Relaxed structures from a DFT study of CH3Br adsorbed on N-terminated ε-TaN(10-11)

They can include metastable forms and reference structures, such as a clean host or a free molecule. Learned potentials proposed many of the starting structures, and made any amorphous part.

A slab (BrCH3N48Ta48), relaxed in rev-vdW-DF2 with the first 56 atoms held:
101
Lattice="10.7408 0 0 0 10.4199 0 0 0 25" pbc="T T F"
N 3.712 1.023 6
N 9.083 3.628 6
N 3.712 6.233 6
N 9.083 8.838 6
Ta 5.541 0 6.553
Ta 0.17 2.605 6.553
Ta 5.541 5.21 6.553
Ta 0.17 7.815 6.553
Ta 2.224 0 6.961
N 7.594 0.559 6.961
Ta 7.594 2.605 6.961
N 2.224 3.164 6.961
Ta 2.224 5.21 6.961
N 7.594 5.769 6.961
Ta 7.594 7.815 6.961
N 2.224 8.374 6.961
Ta 9.648 0 7.369
Ta 4.277 2.605 7.369
Ta 9.648 5.21 7.369
Ta 4.277 7.815 7.369
N 0.735 1.023 7.922
N 6.106 3.628 7.922
N 0.735 6.233 7.922
N 6.106 8.838 7.922
N 5.292 1.023 8.447
N 10.662 3.628 8.447
N 5.292 6.233 8.447
N 10.662 8.838 8.447
Ta 7.12 0 9
Ta 1.75 2.605 9
Ta 7.12 5.21 9
Ta 1.75 7.815 9
Ta 3.803 0 9.408
N 9.174 0.559 9.408
Ta 9.174 2.605 9.408
N 3.803 3.164 9.408
Ta 3.803 5.21 9.408
N 9.174 5.769 9.408
Ta 9.174 7.815 9.408
N 3.803 8.374 9.408
Ta 0.486 0 9.816
Ta 5.857 2.605 9.816
Ta 0.486 5.21 9.816
Ta 5.857 7.815 9.816
N 2.315 1.023 10.369
N 7.685 3.628 10.369
N 2.315 6.233 10.369
N 7.685 8.838 10.369
N 6.872 1.023 10.894
N 1.501 3.628 10.894
N 6.872 6.233 10.894
N 1.501 8.838 10.894
Ta 8.7 0 11.447
Ta 3.33 2.605 11.447
Ta 8.7 5.21 11.447
Ta 3.33 7.815 11.447
Ta 0.016 2.594 11.845
Ta 5.391 5.195 11.849
N 0.017 0.554 11.862
N 5.384 3.157 11.854
N 0.008 5.76 11.855
Ta 0.024 7.801 11.856
N 5.375 8.367 11.854
Ta 5.383 10.411 11.857
Ta 2.074 0.003 12.272
Ta 7.438 2.603 12.263
Ta 2.063 5.205 12.267
Ta 7.434 7.812 12.267
N 3.9 1.037 12.791
N 9.273 3.628 12.793
N 3.901 6.227 12.791
N 9.275 8.836 12.797
N 8.415 0.998 13.331
N 3.043 3.605 13.331
N 8.413 6.211 13.338
N 3.045 8.801 13.361
Ta 10.357 0.033 13.938
Ta 4.984 2.614 13.926
Ta 10.344 5.23 13.935
Ta 4.981 7.825 13.923
N 1.621 0.621 14.298
Ta 1.484 2.616 14.264
N 7.004 3.195 14.315
Ta 6.86 5.204 14.267
N 1.634 5.787 14.328
Ta 1.475 7.793 14.28
N 7.009 8.402 14.326
Ta 6.87 10.412 14.267
Ta 9.097 2.634 14.593
Ta 3.734 5.228 14.588
Ta 9.101 7.846 14.589
Ta 3.741 10.417 14.631
N 5.389 0.979 15.146
N 10.734 3.591 15.162
N 5.368 6.191 15.16
N 10.724 8.809 15.167
Br 3.044 9.069 16.777
H 0.71 10.066 17.219
C 1.6 10.141 17.849
H 2.011 0.73 17.927
H 1.512 9.626 18.809

A slab (BrCH3N48Ta48), relaxed in rev-vdW-DF2 with the first 56 atoms held:
101
Lattice="10.7408 0 0 0 10.4199 0 0 0 25" pbc="T T F"
N 3.712 1.023 6
N 9.083 3.628 6
N 3.712 6.233 6
N 9.083 8.838 6
Ta 5.541 0 6.553
Ta 0.17 2.605 6.553
Ta 5.541 5.21 6.553
Ta 0.17 7.815 6.553
Ta 2.224 0 6.961
N 7.594 0.559 6.961
Ta 7.594 2.605 6.961
N 2.224 3.164 6.961
Ta 2.224 5.21 6.961
N 7.594 5.769 6.961
Ta 7.594 7.815 6.961
N 2.224 8.374 6.961
Ta 9.648 0 7.369
Ta 4.277 2.605 7.369
Ta 9.648 5.21 7.369
Ta 4.277 7.815 7.369
N 0.735 1.023 7.922
N 6.106 3.628 7.922
N 0.735 6.233 7.922
N 6.106 8.838 7.922
N 5.292 1.023 8.447
N 10.662 3.628 8.447
N 5.292 6.233 8.447
N 10.662 8.838 8.447
Ta 7.12 0 9
Ta 1.75 2.605 9
Ta 7.12 5.21 9
Ta 1.75 7.815 9
Ta 3.803 0 9.408
N 9.174 0.559 9.408
Ta 9.174 2.605 9.408
N 3.803 3.164 9.408
Ta 3.803 5.21 9.408
N 9.174 5.769 9.408
Ta 9.174 7.815 9.408
N 3.803 8.374 9.408
Ta 0.486 0 9.816
Ta 5.857 2.605 9.816
Ta 0.486 5.21 9.816
Ta 5.857 7.815 9.816
N 2.315 1.023 10.369
N 7.685 3.628 10.369
N 2.315 6.233 10.369
N 7.685 8.838 10.369
N 6.872 1.023 10.894
N 1.501 3.628 10.894
N 6.872 6.233 10.894
N 1.501 8.838 10.894
Ta 8.7 0 11.447
Ta 3.33 2.605 11.447
Ta 8.7 5.21 11.447
Ta 3.33 7.815 11.447
Ta 0.02 2.59 11.849
Ta 5.386 10.409 11.845
N 0.013 0.552 11.854
N 5.379 3.155 11.855
Ta 5.395 5.196 11.856
N 0.005 5.762 11.854
Ta 0.013 7.805 11.857
N 5.387 8.368 11.862
Ta 7.433 2.6 12.267
Ta 2.063 5.207 12.267
Ta 7.445 7.818 12.272
Ta 2.068 10.417 12.263
N 3.902 1.023 12.793
N 9.272 3.622 12.791
N 3.905 6.231 12.796
N 9.271 8.852 12.791
N 8.414 1 13.332
N 3.043 3.606 13.337
N 3.044 8.813 13.331
N 8.415 6.196 13.361
Ta 10.354 0.009 13.926
Ta 4.974 2.625 13.935
Ta 10.351 5.221 13.924
Ta 4.986 7.847 13.937
Ta 6.855 0.012 14.264
N 1.633 0.59 14.315
Ta 1.49 2.6 14.267
N 7.004 3.181 14.328
Ta 6.846 5.188 14.281
N 1.639 5.797 14.326
Ta 1.5 7.807 14.268
N 6.992 8.436 14.298
Ta 3.727 0.029 14.593
Ta 9.104 2.623 14.588
Ta 3.731 5.241 14.589
Ta 9.111 7.813 14.631
N 0.019 8.794 15.145
N 5.363 0.985 15.163
N 10.739 3.586 15.16
N 5.354 6.203 15.167
Br 8.405 6.474 16.782
H 6.072 7.484 17.214
C 6.958 7.544 17.851
H 7.372 8.55 17.947
H 6.859 7.016 18.802

A slab (BrCH3N48Ta48), relaxed in rev-vdW-DF2 with the first 56 atoms held:
101
Lattice="10.7408 0 0 0 10.4199 0 0 0 25" pbc="T T F"
N 3.712 1.023 6
N 9.083 3.628 6
N 3.712 6.233 6
N 9.083 8.838 6
Ta 5.541 0 6.553
Ta 0.17 2.605 6.553
Ta 5.541 5.21 6.553
Ta 0.17 7.815 6.553
Ta 2.224 0 6.961
N 7.594 0.559 6.961
Ta 7.594 2.605 6.961
N 2.224 3.164 6.961
Ta 2.224 5.21 6.961
N 7.594 5.769 6.961
Ta 7.594 7.815 6.961
N 2.224 8.374 6.961
Ta 9.648 0 7.369
Ta 4.277 2.605 7.369
Ta 9.648 5.21 7.369
Ta 4.277 7.815 7.369
N 0.735 1.023 7.922
N 6.106 3.628 7.922
N 0.735 6.233 7.922
N 6.106 8.838 7.922
N 5.292 1.023 8.447
N 10.662 3.628 8.447
N 5.292 6.233 8.447
N 10.662 8.838 8.447
Ta 7.12 0 9
Ta 1.75 2.605 9
Ta 7.12 5.21 9
Ta 1.75 7.815 9
Ta 3.803 0 9.408
N 9.174 0.559 9.408
Ta 9.174 2.605 9.408
N 3.803 3.164 9.408
Ta 3.803 5.21 9.408
N 9.174 5.769 9.408
Ta 9.174 7.815 9.408
N 3.803 8.374 9.408
Ta 0.486 0 9.816
Ta 5.857 2.605 9.816
Ta 0.486 5.21 9.816
Ta 5.857 7.815 9.816
N 2.315 1.023 10.369
N 7.685 3.628 10.369
N 2.315 6.233 10.369
N 7.685 8.838 10.369
N 6.872 1.023 10.894
N 1.501 3.628 10.894
N 6.872 6.233 10.894
N 1.501 8.838 10.894
Ta 8.7 0 11.447
Ta 3.33 2.605 11.447
Ta 8.7 5.21 11.447
Ta 3.33 7.815 11.447
Ta 5.386 5.199 11.845
Ta 0.02 7.8 11.849
N 0.005 0.552 11.854
Ta 0.013 2.595 11.857
N 5.387 3.158 11.862
N 0.013 5.762 11.854
N 5.379 8.365 11.855
Ta 5.395 10.406 11.857
Ta 7.445 2.608 12.272
Ta 2.068 5.208 12.263
Ta 7.433 7.81 12.267
Ta 2.063 10.417 12.267
N 3.905 1.022 12.797
N 9.271 3.642 12.791
N 3.902 6.233 12.793
N 9.272 8.832 12.791
N 3.044 3.603 13.331
N 8.414 6.21 13.332
N 3.043 8.816 13.338
N 8.415 0.986 13.361
Ta 10.351 0.011 13.924
Ta 4.986 2.637 13.937
Ta 10.354 5.219 13.926
Ta 4.973 7.835 13.935
N 1.638 0.587 14.326
Ta 1.5 2.597 14.268
N 6.991 3.227 14.298
Ta 6.855 5.222 14.264
N 1.633 5.8 14.315
Ta 1.49 7.81 14.267
N 7.004 8.391 14.328
Ta 6.846 10.397 14.281
Ta 3.731 0.031 14.589
Ta 9.111 2.603 14.631
Ta 3.726 5.239 14.593
Ta 9.104 7.833 14.588
N 0.019 3.584 15.145
N 5.354 0.993 15.167
N 5.363 6.195 15.163
N 10.739 8.796 15.16
Br 8.406 1.262 16.78
H 6.057 2.215 17.25
C 6.96 2.327 17.856
H 7.343 3.349 17.901
H 6.91 1.834 18.83

A slab (BrCH3N48Ta48), relaxed in rev-vdW-DF2 with the first 56 atoms held:
101
Lattice="10.7408 0 0 0 10.4199 0 0 0 25" pbc="T T F"
N 3.712 1.023 6
N 9.083 3.628 6
N 3.712 6.233 6
N 9.083 8.838 6
Ta 5.541 0 6.553
Ta 0.17 2.605 6.553
Ta 5.541 5.21 6.553
Ta 0.17 7.815 6.553
Ta 2.224 0 6.961
N 7.594 0.559 6.961
Ta 7.594 2.605 6.961
N 2.224 3.164 6.961
Ta 2.224 5.21 6.961
N 7.594 5.769 6.961
Ta 7.594 7.815 6.961
N 2.224 8.374 6.961
Ta 9.648 0 7.369
Ta 4.277 2.605 7.369
Ta 9.648 5.21 7.369
Ta 4.277 7.815 7.369
N 0.735 1.023 7.922
N 6.106 3.628 7.922
N 0.735 6.233 7.922
N 6.106 8.838 7.922
N 5.292 1.023 8.447
N 10.662 3.628 8.447
N 5.292 6.233 8.447
N 10.662 8.838 8.447
Ta 7.12 0 9
Ta 1.75 2.605 9
Ta 7.12 5.21 9
Ta 1.75 7.815 9
Ta 3.803 0 9.408
N 9.174 0.559 9.408
Ta 9.174 2.605 9.408
N 3.803 3.164 9.408
Ta 3.803 5.21 9.408
N 9.174 5.769 9.408
Ta 9.174 7.815 9.408
N 3.803 8.374 9.408
Ta 0.486 0 9.816
Ta 5.857 2.605 9.816
Ta 0.486 5.21 9.816
Ta 5.857 7.815 9.816
N 2.315 1.023 10.369
N 7.685 3.628 10.369
N 2.315 6.233 10.369
N 7.685 8.838 10.369
N 6.872 1.023 10.894
N 1.501 3.628 10.894
N 6.872 6.233 10.894
N 1.501 8.838 10.894
Ta 8.7 0 11.447
Ta 3.33 2.605 11.447
Ta 8.7 5.21 11.447
Ta 3.33 7.815 11.447
Ta 5.386 5.199 11.845
Ta 0.02 7.8 11.849
N 0.005 0.552 11.854
Ta 0.013 2.595 11.857
N 5.387 3.158 11.862
N 0.013 5.762 11.854
N 5.379 8.365 11.855
Ta 5.395 10.406 11.857
Ta 7.445 2.608 12.272
Ta 2.068 5.208 12.263
Ta 7.433 7.81 12.267
Ta 2.063 10.417 12.267
N 3.905 1.022 12.797
N 9.271 3.642 12.791
N 3.902 6.233 12.793
N 9.272 8.832 12.791
N 3.044 3.603 13.331
N 8.414 6.21 13.332
N 3.043 8.816 13.338
N 8.415 0.986 13.361
Ta 10.351 0.011 13.924
Ta 4.986 2.637 13.937
Ta 10.354 5.219 13.926
Ta 4.973 7.835 13.935
N 1.638 0.587 14.326
Ta 1.5 2.597 14.268
N 6.992 3.227 14.298
Ta 6.855 5.222 14.264
N 1.633 5.8 14.315
Ta 1.49 7.81 14.267
N 7.004 8.391 14.328
Ta 6.846 10.397 14.281
Ta 3.731 0.031 14.589
Ta 9.111 2.603 14.631
Ta 3.726 5.239 14.593
Ta 9.104 7.833 14.588
N 0.019 3.584 15.146
N 5.354 0.994 15.167
N 5.363 6.195 15.163
N 10.739 8.796 15.16
Br 8.406 1.264 16.781
H 6.081 2.293 17.215
C 6.966 2.339 17.855
H 7.39 3.34 17.962
H 6.858 1.804 18.802

A slab (BrCH3N48Ta48), relaxed in rev-vdW-DF2 with the first 56 atoms held:
101
Lattice="10.7408 0 0 0 10.4199 0 0 0 25" pbc="T T F"
N 3.712 1.023 6
N 9.083 3.628 6
N 3.712 6.233 6
N 9.083 8.838 6
Ta 5.541 0 6.553
Ta 0.17 2.605 6.553
Ta 5.541 5.21 6.553
Ta 0.17 7.815 6.553
Ta 2.224 0 6.961
N 7.594 0.559 6.961
Ta 7.594 2.605 6.961
N 2.224 3.164 6.961
Ta 2.224 5.21 6.961
N 7.594 5.769 6.961
Ta 7.594 7.815 6.961
N 2.224 8.374 6.961
Ta 9.648 0 7.369
Ta 4.277 2.605 7.369
Ta 9.648 5.21 7.369
Ta 4.277 7.815 7.369
N 0.735 1.023 7.922
N 6.106 3.628 7.922
N 0.735 6.233 7.922
N 6.106 8.838 7.922
N 5.292 1.023 8.447
N 10.662 3.628 8.447
N 5.292 6.233 8.447
N 10.662 8.838 8.447
Ta 7.12 0 9
Ta 1.75 2.605 9
Ta 7.12 5.21 9
Ta 1.75 7.815 9
Ta 3.803 0 9.408
N 9.174 0.559 9.408
Ta 9.174 2.605 9.408
N 3.803 3.164 9.408
Ta 3.803 5.21 9.408
N 9.174 5.769 9.408
Ta 9.174 7.815 9.408
N 3.803 8.374 9.408
Ta 0.486 0 9.816
Ta 5.857 2.605 9.816
Ta 0.486 5.21 9.816
Ta 5.857 7.815 9.816
N 2.315 1.023 10.369
N 7.685 3.628 10.369
N 2.315 6.233 10.369
N 7.685 8.838 10.369
N 6.872 1.023 10.894
N 1.501 3.628 10.894
N 6.872 6.233 10.894
N 1.501 8.838 10.894
Ta 8.7 0 11.447
Ta 3.33 2.605 11.447
Ta 8.7 5.21 11.447
Ta 3.33 7.815 11.447
Ta 0.017 2.592 11.848
N 0.014 0.553 11.861
N 5.383 3.158 11.856
Ta 5.389 5.197 11.851
N 0.008 5.758 11.854
Ta 0.022 7.799 11.853
N 5.376 8.367 11.854
Ta 5.386 10.409 11.852
Ta 2.074 0.002 12.272
Ta 7.438 2.603 12.265
Ta 2.064 5.203 12.265
Ta 7.435 7.812 12.267
N 3.906 1.032 12.791
N 9.273 3.627 12.793
N 3.899 6.231 12.793
N 9.275 8.836 12.796
N 8.414 0.999 13.336
N 3.042 3.605 13.334
N 8.41 6.21 13.338
N 3.041 8.812 13.362
Ta 10.356 0.029 13.935
Ta 4.985 2.622 13.931
Ta 10.344 5.228 13.934
Ta 4.978 7.838 13.927
N 1.625 0.613 14.307
Ta 1.487 2.615 14.269
N 7.005 3.201 14.318
Ta 6.857 5.211 14.273
N 1.632 5.783 14.323
Ta 1.478 7.791 14.257
N 7.007 8.402 14.326
Ta 6.864 10.412 14.262
Ta 3.73 0.021 14.631
Ta 9.1 2.635 14.594
Ta 3.731 5.238 14.589
Ta 9.105 7.841 14.59
N 5.393 0.987 15.149
N 10.736 3.592 15.163
N 5.367 6.203 15.169
N 0.006 8.797 15.154
Br 2.987 9.886 17.198
H 4.816 8.171 17.357
H 5.429 9.832 17.759
C 4.647 9.088 17.932
H 4.457 8.909 18.994
